Relaxed crystal structures

Cs3Na2SnP3 (Cmce), relaxed in r2SCAN+rVV10:
{"group": "Cmce", "cell": {"a": 20.295, "b": 6.808, "c": 16.148}, "sites": [["Cs", "8f", 0, 0.2249, 0.1823], ["Cs", "16g", 0.1673, 0.2228, 0.824], ["Na", "8d", 0.0805, 0, 0], ["Na", "8d", 0.2452, 0, 0], ["Sn", "8d", 0.4121, 0, 0], ["P", "8f", 0, 0.2016, 0.4164], ["P", "16g", 0.1577, 0.2192, 0.5924]]}

NaSrP (P-62m), relaxed in r2SCAN+rVV10:
{"group": "P-62m", "cell": {"a": 7.631, "c": 4.47}, "sites": [["Sr", "3g", 0.5848, 0, 0.5], ["Na", "3f", 0.2417, 0, 0], ["P", "1b", 0, 0, 0.5], ["P", "2c", "1/3", "2/3", 0]]}

Li3Ba4CuP4 (P63/mmc), relaxed in r2SCAN+rVV10:
{"group": "P6_3/mmc", "cell": {"a": 8.816, "c": 8.807}, "sites": [["Ba", "2a", 0, 0, 0], ["Ba", "6g", 0.5, 0, 0], ["Cu", "2c", "1/3", "2/3", 0.25], ["Li", "6h", 0.8312, 0.6624, 0.25], ["P", "6h", 0.1709, 0.3418, 0.25], ["P", "2d", "1/3", "2/3", 0.75]]}

LiCdP (F-43m), relaxed in r2SCAN+rVV10:
{"group": "F-43m", "cell": {"a": 6.068}, "sites": [["Cd", "4a", 0, 0, 0], ["Li", "4b", 0.5, 0.5, 0.5], ["P", "4c", 0.25, 0.25, 0.25]]}

KNaZn2P2 (P-3m1), relaxed in r2SCAN+rVV10:
{"group": "P-3m1", "cell": {"a": 4.026, "c": 9.211}, "sites": [["K", "1a", 0, 0, 0], ["Na", "1b", 0, 0, 0.5], ["Zn", "2d", "1/3", "2/3", 0.7232], ["P", "2d", "1/3", "2/3", 0.2709]]}
